Relaxed structures from a DFT study of Zn on Al's site at the intrinsic stacking fault on (111) in Al (Fm-3m)

They can include metastable forms, forms that only their symmetry keeps from distorting, and reference structures, such as a clean host or a free molecule. Many lattices were held, and may come from another functional. Learned potentials proposed many of the starting structures, and made any amorphous part.

A periodic cell with the fault and a point defect at one site (131 Al and 1 Zn atoms), relaxed in r2SCAN:
132
Lattice="8.4618 -4.8854 0 0 9.7708 0 0 0 25.3872" pbc="T T T"
Al 5.641 -3.257 2.282
Al 8.461 -3.256 2.281
Al 4.231 -0.815 2.282
Al 7.051 -0.814 2.282
Al 2.822 1.629 2.281
Al 5.641 1.629 2.282
Al 1.41 4.072 2.282
Al 4.231 4.071 2.282
Al 7.051 4.071 2.282
Al 0 6.514 2.282
Al 2.82 6.514 2.282
Al 1.41 8.955 2.281
Al 7.05 -4.071 4.587
Al 2.821 -1.629 4.587
Al 5.641 -1.628 4.587
Al 1.41 0.814 4.586
Al 4.232 0.814 4.587
Al 7.051 0.814 4.587
Al -0.001 3.258 4.587
Al 2.821 3.258 4.587
Al 5.642 3.257 4.587
Al 1.41 5.699 4.587
Al 4.231 5.7 4.587
Al 0 8.141 4.587
Al 4.23 -2.443 6.897
Al 7.051 -2.442 6.896
Al 0 0 6.898
Al 2.821 0 6.898
Al 5.641 0.001 6.897
Al 1.41 2.443 6.898
Al 4.232 2.443 6.896
Al 7.052 2.443 6.897
Al 0 4.884 6.897
Al 2.821 4.884 6.897
Al 5.642 4.886 6.897
Al 1.41 7.327 6.896
Al 5.643 -3.257 9.198
Al 1.41 -0.81 9.198
Al 4.229 -0.813 9.198
Al 7.052 -0.815 9.198
Al 0.003 1.627 9.198
Al 2.817 1.627 9.198
Al 5.64 1.629 9.198
Al 1.41 4.069 9.198
Al 4.23 4.07 9.198
Al 7.053 4.072 9.198
Al 0.001 6.515 9.198
Al 2.82 6.515 9.198
Al 7.058 -4.07 11.507
Al 2.816 -1.623 11.507
Al 5.64 -1.628 11.509
Zn 1.41 0.814 11.485
Al 4.224 0.815 11.507
Al 7.051 0.814 11.508
Al 0.003 3.25 11.507
Al 2.818 3.25 11.507
Al 5.642 3.258 11.509
Al 1.41 5.699 11.509
Al 4.231 5.7 11.508
Al 0.004 8.148 11.507
Al 5.642 -3.257 13.83
Al 1.41 -0.808 13.823
Al 4.227 -0.812 13.83
Al 7.052 -0.815 13.83
Al 0.005 1.626 13.823
Al 2.815 1.626 13.823
Al 5.641 1.629 13.83
Al 1.41 4.067 13.83
Al 4.231 4.071 13.83
Al 7.055 4.073 13.83
Al 0 6.514 13.83
Al 2.82 6.514 13.83
Al 7.052 -4.071 16.143
Al 2.82 -1.628 16.143
Al 5.641 -1.628 16.142
Al 1.41 0.814 16.137
Al 4.23 0.815 16.143
Al 7.051 0.814 16.143
Al 0 3.256 16.143
Al 2.821 3.256 16.143
Al 5.641 3.257 16.142
Al 1.41 5.699 16.142
Al 4.231 5.7 16.143
Al 0.001 8.143 16.143
Al 4.231 -2.442 18.442
Al 7.051 -2.442 18.443
Al 0 0 18.443
Al 2.821 0 18.443
Al 5.641 0 18.442
Al 1.41 2.443 18.443
Al 4.232 2.443 18.443
Al 7.051 2.443 18.442
Al 0 4.885 18.442
Al 2.82 4.885 18.442
Al 5.641 4.885 18.442
Al 1.41 7.327 18.443
Al 5.641 -3.257 20.751
Al 8.461 -3.256 20.752
Al 4.231 -0.814 20.751
Al 7.051 -0.814 20.751
Al 2.822 1.629 20.752
Al 5.641 1.629 20.751
Al 1.41 4.071 20.751
Al 4.231 4.071 20.751
Al 7.051 4.071 20.751
Al 0 6.514 20.751
Al 2.821 6.514 20.751
Al 1.41 8.955 20.752
Al 7.051 -4.071 23.056
Al 2.821 -1.629 23.056
Al 5.641 -1.628 23.056
Al 1.41 0.814 23.056
Al 4.231 0.814 23.056
Al 7.051 0.814 23.056
Al 0 3.257 23.056
Al 2.821 3.257 23.056
Al 5.642 3.257 23.056
Al 1.41 5.699 23.056
Al 4.231 5.7 23.056
Al 0 8.142 23.056
Al 4.231 -2.442 25.363
Al 7.052 -2.443 25.362
Al 2.821 -0.001 25.362
Al 5.641 0 25.363
Al 1.41 2.444 25.362
Al 4.231 2.443 25.362
Al 7.052 2.443 25.363
Al 0 4.885 25.363
Al 2.82 4.885 25.363
Al 5.642 4.885 25.363
Al 8.461 4.885 25.362
Al 1.41 7.328 25.362

A periodic cell with the fault and a point defect at one site (131 Al and 1 Zn atoms), relaxed in r2SCAN:
132
Lattice="8.4618 -4.8854 0 0 9.7708 0 0 0 25.3872" pbc="T T T"
Al 5.641 -3.257 2.282
Al 8.461 -3.257 2.282
Al 4.231 -0.815 2.282
Al 7.051 -0.814 2.282
Al 2.821 1.628 2.282
Al 5.642 1.629 2.282
Al 1.41 4.072 2.282
Al 4.232 4.072 2.282
Al 7.052 4.072 2.282
Al 0 6.514 2.282
Al 2.821 6.513 2.282
Al 1.41 8.956 2.282
Al 7.052 -4.071 4.588
Al 2.821 -1.629 4.587
Al 5.641 -1.629 4.588
Al 1.41 0.814 4.588
Al 4.231 0.814 4.588
Al 7.051 0.815 4.588
Al -0.001 3.257 4.587
Al 2.821 3.257 4.588
Al 5.642 3.257 4.587
Al 1.41 5.699 4.588
Al 4.231 5.699 4.588
Al 0.001 8.142 4.588
Al 4.231 -2.441 6.898
Al 7.053 -2.443 6.898
Al 0 0 6.897
Al 2.821 0.001 6.894
Al 5.641 0 6.897
Al 1.412 2.442 6.894
Al 4.23 2.442 6.894
Al 7.05 2.442 6.898
Al 0.001 4.884 6.898
Al 2.821 4.886 6.897
Al 5.64 4.884 6.898
Al 1.411 7.329 6.898
Al 5.641 -3.257 9.196
Al 1.415 -0.806 9.194
Al 4.226 -0.806 9.194
Al 7.053 -0.815 9.196
Al 0.01 1.628 9.194
Zn 2.821 1.628 9.151
Al 5.632 1.628 9.194
Al 1.416 4.063 9.194
Al 4.226 4.063 9.194
Al 7.05 4.07 9.196
Al 0 6.514 9.196
Al 2.821 6.516 9.196
Al 7.052 -4.071 11.505
Al 2.821 -1.625 11.507
Al 5.641 -1.628 11.505
Al 1.416 0.818 11.495
Al 4.225 0.818 11.495
Al 7.051 0.814 11.505
Al 0.003 3.255 11.507
Al 2.821 3.25 11.495
Al 5.638 3.255 11.507
Al 1.411 5.699 11.505
Al 4.23 5.699 11.505
Al 0 8.143 11.505
Al 5.641 -3.257 13.832
Al 1.41 -0.813 13.831
Al 4.231 -0.813 13.831
Al 7.052 -0.815 13.831
Al 0.001 1.627 13.831
Al 2.821 1.628 13.824
Al 5.64 1.627 13.831
Al 1.412 4.071 13.831
Al 4.229 4.071 13.831
Al 7.051 4.071 13.831
Al 0 6.514 13.832
Al 2.821 6.514 13.831
Al 7.052 -4.071 16.144
Al 2.821 -1.629 16.144
Al 5.641 -1.628 16.144
Al 1.41 0.814 16.145
Al 4.231 0.814 16.145
Al 7.051 0.814 16.144
Al 0 3.257 16.144
Al 2.821 3.257 16.145
Al 5.642 3.257 16.144
Al 1.411 5.699 16.144
Al 4.231 5.699 16.144
Al 0 8.143 16.144
Al 4.231 -2.443 18.443
Al 7.051 -2.443 18.443
Al 0 0 18.443
Al 2.821 -0.001 18.444
Al 5.641 0 18.443
Al 1.409 2.443 18.444
Al 4.232 2.443 18.444
Al 7.052 2.443 18.443
Al 0 4.886 18.443
Al 2.821 4.886 18.443
Al 5.641 4.886 18.443
Al 1.41 7.328 18.443
Al 5.641 -3.257 20.753
Al 1.41 -0.815 20.752
Al 4.231 -0.815 20.752
Al 7.051 -0.814 20.752
Al 0 1.628 20.752
Al 2.821 1.628 20.753
Al 5.642 1.628 20.752
Al 1.41 4.072 20.752
Al 4.231 4.072 20.752
Al 7.052 4.071 20.752
Al 0 6.514 20.753
Al 2.821 6.514 20.752
Al 7.052 -4.071 23.058
Al 2.821 -1.628 23.056
Al 5.641 -1.628 23.058
Al 1.409 0.814 23.056
Al 4.232 0.814 23.056
Al 7.051 0.814 23.058
Al 0 3.257 23.056
Al 2.821 3.258 23.056
Al 5.641 3.257 23.056
Al 1.411 5.699 23.058
Al 4.231 5.699 23.058
Al 0 8.143 23.058
Al 4.23 -2.443 25.364
Al 7.052 -2.442 25.364
Al 0 0 25.364
Al 2.821 -0.001 25.363
Al 5.641 0 25.364
Al 1.409 2.443 25.363
Al 4.232 2.443 25.363
Al 7.051 2.443 25.364
Al 0 4.885 25.364
Al 2.821 4.886 25.364
Al 5.641 4.885 25.364
Al 1.411 7.328 25.364

A periodic cell with the fault and a point defect at one site (131 Al and 1 Zn atoms), relaxed in r2SCAN:
132
Lattice="8.4618 -4.8854 0 0 9.7708 0 0 0 25.3872" pbc="T T T"
Al 5.641 -3.257 2.283
Al 1.41 -0.814 2.286
Al 4.231 -0.814 2.283
Al 7.051 -0.815 2.283
Al 0 1.629 2.286
Al 2.82 1.628 2.283
Al 5.642 1.629 2.283
Al 1.41 4.071 2.283
Al 4.231 4.071 2.283
Al 7.051 4.071 2.286
Al 0 6.514 2.283
Al 2.82 6.514 2.283
Al 7.055 -4.073 4.593
Al 2.821 -1.629 4.587
Al 5.643 -1.63 4.588
Al 1.406 0.812 4.593
Al 4.229 0.814 4.588
Al 7.052 0.816 4.588
Al 0 3.258 4.587
Al 2.819 3.256 4.588
Al 5.641 3.257 4.587
Al 1.41 5.701 4.588
Al 4.233 5.699 4.588
Al 0 8.147 4.593
Al 4.231 -2.443 6.895
Al 7.056 -2.45 6.894
Zn 0 0 6.89
Al 2.812 0 6.894
Al 5.641 0 6.895
Al 1.406 2.436 6.894
Al 4.231 2.443 6.895
Al 7.056 2.45 6.894
Al 0 4.886 6.895
Al 2.821 4.885 6.895
Al 5.649 4.885 6.894
Al 1.406 7.335 6.894
Al 5.642 -3.258 9.192
Al 1.406 -0.812 9.185
Al 4.229 -0.814 9.191
Al 7.052 -0.816 9.191
Al 0 1.624 9.185
Al 2.82 1.628 9.192
Al 5.642 1.63 9.191
Al 1.41 4.07 9.191
Al 4.233 4.071 9.191
Al 7.056 4.074 9.185
Al 0 6.515 9.192
Al 2.82 6.515 9.191
Al 7.052 -4.071 11.503
Al 2.82 -1.628 11.504
Al 5.642 -1.628 11.505
Al 1.41 0.814 11.503
Al 4.23 0.813 11.505
Al 7.051 0.815 11.505
Al 0 3.257 11.504
Al 2.82 3.257 11.505
Al 5.641 3.257 11.504
Al 1.411 5.701 11.505
Al 4.231 5.699 11.505
Al 0 8.143 11.503
Al 5.641 -3.257 13.831
Al 1.412 -0.815 13.832
Al 4.231 -0.814 13.831
Al 7.052 -0.814 13.831
Al 0 1.63 13.832
Al 2.821 1.629 13.831
Al 5.641 1.629 13.831
Al 1.41 4.071 13.831
Al 4.231 4.071 13.831
Al 7.05 4.07 13.832
Al 0 6.513 13.831
Al 2.821 6.514 13.831
Al 7.05 -4.071 16.144
Al 2.821 -1.629 16.143
Al 5.641 -1.628 16.143
Al 1.411 0.815 16.144
Al 4.231 0.814 16.143
Al 7.052 0.814 16.143
Al 0 3.257 16.143
Al 2.821 3.257 16.143
Al 5.641 3.257 16.143
Al 1.41 5.699 16.143
Al 4.231 5.7 16.143
Al 0 8.141 16.144
Al 4.231 -2.443 18.443
Al 7.051 -2.442 18.443
Al 0 0 18.443
Al 2.821 0 18.443
Al 5.641 0 18.443
Al 1.41 2.443 18.443
Al 4.231 2.443 18.443
Al 7.051 2.442 18.443
Al 0 4.885 18.443
Al 2.821 4.885 18.443
Al 5.641 4.885 18.443
Al 1.411 7.328 18.443
Al 5.641 -3.257 20.752
Al 1.411 -0.815 20.752
Al 4.23 -0.814 20.753
Al 7.052 -0.815 20.753
Al 0 1.629 20.752
Al 2.82 1.628 20.752
Al 5.642 1.629 20.753
Al 1.41 4.071 20.753
Al 4.231 4.071 20.753
Al 7.051 4.071 20.752
Al 0 6.514 20.752
Al 2.82 6.514 20.753
Al 7.05 -4.07 23.058
Al 2.821 -1.629 23.058
Al 5.641 -1.629 23.058
Al 1.412 0.815 23.058
Al 4.231 0.814 23.058
Al 7.052 0.814 23.058
Al 0 3.258 23.058
Al 2.821 3.257 23.058
Al 5.64 3.256 23.058
Al 1.41 5.7 23.058
Al 4.231 5.7 23.058
Al 0 8.141 23.058
Al 4.231 -2.443 25.363
Al 7.051 -2.442 25.364
Al 0 0 25.365
Al 2.822 0 25.364
Al 5.641 0 25.363
Al 1.411 2.444 25.364
Al 4.231 2.443 25.363
Al 7.051 2.442 25.364
Al 0 4.885 25.363
Al 2.821 4.885 25.363
Al 5.64 4.885 25.364
Al 1.411 7.327 25.364

A periodic cell with the fault and a point defect at one site (131 Al and 1 Zn atoms), relaxed in r2SCAN:
132
Lattice="8.4618 -4.8854 0 0 9.7708 0 0 0 25.3872" pbc="T T T"
Al 5.641 -3.257 2.281
Al 1.414 -0.807 2.281
Al 4.227 -0.807 2.281
Al 7.051 -0.814 2.281
Al 0.008 1.628 2.281
Zn 2.821 1.628 2.284
Al 5.633 1.628 2.281
Al 1.414 4.064 2.281
Al 4.227 4.064 2.281
Al 7.051 4.071 2.281
Al 0 6.514 2.281
Al 2.821 6.514 2.281
Al 7.053 -4.071 4.582
Al 2.821 -1.628 4.584
Al 5.64 -1.627 4.582
Al 1.414 0.816 4.579
Al 4.227 0.816 4.579
Al 7.05 0.815 4.582
Al 0 3.257 4.584
Al 2.821 3.253 4.579
Al 5.641 3.257 4.584
Al 1.411 5.698 4.582
Al 4.23 5.698 4.582
Al 0.001 8.143 4.582
Al 4.231 -2.443 6.892
Al 7.052 -2.443 6.892
Al 0 0 6.892
Al 2.821 0 6.89
Al 5.641 0 6.892
Al 1.41 2.443 6.89
Al 4.231 2.443 6.89
Al 7.051 2.443 6.892
Al 0 4.885 6.892
Al 2.821 4.885 6.892
Al 5.641 4.885 6.892
Al 1.41 7.328 6.892
Al 5.641 -3.257 9.193
Al 8.461 -3.257 9.192
Al 4.231 -0.815 9.192
Al 7.052 -0.814 9.193
Al 2.821 1.628 9.192
Al 5.642 1.629 9.192
Al 1.41 4.072 9.192
Al 4.232 4.072 9.192
Al 7.051 4.071 9.193
Al 0 6.514 9.193
Al 2.821 6.514 9.193
Al 1.41 8.956 9.192
Al 7.051 -4.071 11.506
Al 2.821 -1.629 11.505
Al 5.641 -1.628 11.506
Al 1.409 0.813 11.505
Al 4.233 0.813 11.505
Al 7.051 0.814 11.506
Al 0 3.257 11.505
Al 2.821 3.259 11.505
Al 5.642 3.257 11.505
Al 1.411 5.7 11.506
Al 4.231 5.7 11.506
Al 0 8.143 11.506
Al 5.641 -3.257 13.832
Al 1.41 -0.814 13.831
Al 4.231 -0.814 13.831
Al 7.051 -0.814 13.831
Al 0 1.629 13.831
Al 2.821 1.628 13.831
Al 5.641 1.629 13.831
Al 1.41 4.071 13.831
Al 4.231 4.071 13.831
Al 7.051 4.071 13.831
Al 0 6.514 13.832
Al 2.821 6.514 13.831
Al 7.052 -4.071 16.145
Al 2.821 -1.628 16.144
Al 5.641 -1.628 16.145
Al 1.41 0.814 16.144
Al 4.231 0.814 16.144
Al 7.051 0.814 16.145
Al 0 3.257 16.144
Al 2.821 3.258 16.144
Al 5.641 3.257 16.144
Al 1.411 5.699 16.145
Al 4.23 5.699 16.145
Al 0 8.143 16.145
Al 4.231 -2.443 18.445
Al 7.052 -2.443 18.445
Al 2.821 -0.002 18.445
Al 5.642 -0.001 18.445
Al 1.409 2.443 18.445
Al 4.232 2.443 18.445
Al 7.051 2.443 18.445
Al 0 4.885 18.445
Al 2.821 4.887 18.445
Al 5.641 4.885 18.445
Al 8.461 4.885 18.445
Al 1.411 7.328 18.445
Al 5.641 -3.257 20.753
Al 8.461 -3.257 20.754
Al 4.232 -0.815 20.754
Al 7.051 -0.814 20.754
Al 2.821 1.628 20.754
Al 5.642 1.628 20.754
Al 1.41 4.072 20.754
Al 4.231 4.072 20.754
Al 7.051 4.071 20.754
Al 0 6.514 20.753
Al 2.821 6.514 20.754
Al 1.41 8.956 20.754
Al 7.052 -4.071 23.058
Al 2.821 -1.628 23.059
Al 5.641 -1.628 23.058
Al 1.41 0.814 23.061
Al 4.231 0.814 23.061
Al 7.051 0.814 23.058
Al 0.001 3.256 23.059
Al 2.821 3.257 23.061
Al 5.64 3.256 23.059
Al 1.41 5.699 23.058
Al 4.231 5.699 23.058
Al 0 8.143 23.058
Al 4.23 -2.441 25.365
Al 7.053 -2.443 25.365
Al 0 0 25.364
Al 2.821 0.005 25.37
Al 5.641 0 25.364
Al 1.415 2.44 25.37
Al 4.227 2.44 25.37
Al 7.05 2.442 25.365
Al 0.001 4.884 25.365
Al 2.821 4.885 25.364
Al 5.64 4.884 25.365
Al 1.411 7.329 25.365

A periodic cell with the fault and a point defect at one site (131 Al and 1 Zn atoms), relaxed in r2SCAN:
132
Lattice="8.4618 -4.8854 0 0 9.7708 0 0 0 25.3872" pbc="T T T"
Al 5.641 -3.257 2.28
Al 1.406 -0.812 2.275
Al 4.229 -0.814 2.278
Al 7.052 -0.816 2.278
Al 0 1.623 2.275
Al 2.821 1.628 2.28
Al 5.642 1.63 2.278
Al 1.41 4.07 2.278
Al 4.232 4.072 2.278
Al 7.056 4.074 2.275
Al 0 6.514 2.28
Al 2.82 6.515 2.278
Al 7.052 -4.071 4.581
Al 2.82 -1.628 4.583
Al 5.641 -1.629 4.583
Al 1.41 0.814 4.581
Al 4.231 0.814 4.583
Al 7.052 0.814 4.583
Al 0 3.256 4.583
Al 2.821 3.257 4.583
Al 5.642 3.257 4.583
Al 1.41 5.7 4.583
Al 4.231 5.7 4.583
Al 0 8.142 4.581
Al 4.231 -2.443 6.893
Al 7.051 -2.442 6.893
Al 0 0 6.893
Al 2.822 0 6.893
Al 5.641 0 6.894
Al 1.411 2.444 6.893
Al 4.231 2.443 6.893
Al 7.051 2.442 6.893
Al 0 4.886 6.893
Al 2.821 4.885 6.894
Al 5.64 4.886 6.893
Al 1.411 7.327 6.893
Al 5.64 -3.256 9.192
Al 1.412 -0.815 9.193
Al 4.231 -0.815 9.193
Al 7.052 -0.814 9.193
Al 0 1.63 9.193
Al 2.821 1.629 9.192
Al 5.641 1.629 9.193
Al 1.41 4.071 9.193
Al 4.231 4.071 9.193
Al 7.05 4.07 9.193
Al 0 6.513 9.192
Al 2.821 6.514 9.193
Al 7.051 -4.071 11.506
Al 2.82 -1.628 11.506
Al 5.641 -1.629 11.506
Al 1.411 0.815 11.506
Al 4.231 0.814 11.506
Al 7.052 0.814 11.506
Al 0 3.257 11.506
Al 2.821 3.257 11.506
Al 5.641 3.257 11.506
Al 1.41 5.7 11.506
Al 4.231 5.7 11.506
Al 0 8.142 11.506
Al 5.641 -3.257 13.832
Al 1.411 -0.815 13.832
Al 4.231 -0.814 13.832
Al 7.052 -0.814 13.832
Al 0 1.629 13.832
Al 2.82 1.628 13.832
Al 5.641 1.629 13.832
Al 1.41 4.071 13.832
Al 4.231 4.071 13.832
Al 7.051 4.071 13.832
Al 0 6.514 13.832
Al 2.821 6.514 13.832
Al 7.05 -4.07 16.145
Al 2.821 -1.629 16.146
Al 5.641 -1.629 16.145
Al 1.412 0.815 16.145
Al 4.231 0.815 16.145
Al 7.052 0.814 16.145
Al 0 3.258 16.146
Al 2.821 3.257 16.145
Al 5.64 3.256 16.146
Al 1.41 5.7 16.145
Al 4.231 5.7 16.145
Al 0 8.141 16.145
Al 4.231 -2.443 18.445
Al 7.051 -2.442 18.445
Al 0 0 18.445
Al 2.822 0 18.445
Al 5.641 0 18.444
Al 1.411 2.444 18.445
Al 4.231 2.443 18.445
Al 7.051 2.442 18.445
Al 0 4.885 18.445
Al 2.821 4.885 18.444
Al 5.64 4.885 18.445
Al 1.411 7.327 18.445
Al 5.642 -3.257 20.755
Al 1.41 -0.814 20.757
Al 4.231 -0.814 20.755
Al 7.052 -0.814 20.755
Al 0 1.628 20.757
Al 2.82 1.628 20.755
Al 5.641 1.629 20.755
Al 1.41 4.071 20.755
Al 4.231 4.071 20.755
Al 7.052 4.071 20.757
Al 0 6.515 20.755
Al 2.821 6.514 20.755
Al 7.056 -4.074 23.063
Al 2.821 -1.628 23.058
Al 5.642 -1.63 23.059
Al 1.406 0.812 23.063
Al 4.229 0.814 23.059
Al 7.052 0.816 23.059
Al 0 3.257 23.058
Al 2.82 3.256 23.059
Al 5.641 3.257 23.058
Al 1.41 5.701 23.059
Al 4.232 5.699 23.059
Al 0 8.147 23.063
Al 4.231 -2.443 25.363
Al 7.056 -2.45 25.363
Zn 0 0 25.363
Al 2.813 0 25.363
Al 5.641 0 25.363
Al 1.406 2.436 25.363
Al 4.231 2.443 25.363
Al 7.056 2.45 25.363
Al 0 4.885 25.363
Al 2.821 4.885 25.363
Al 5.649 4.885 25.363
Al 1.406 7.335 25.363
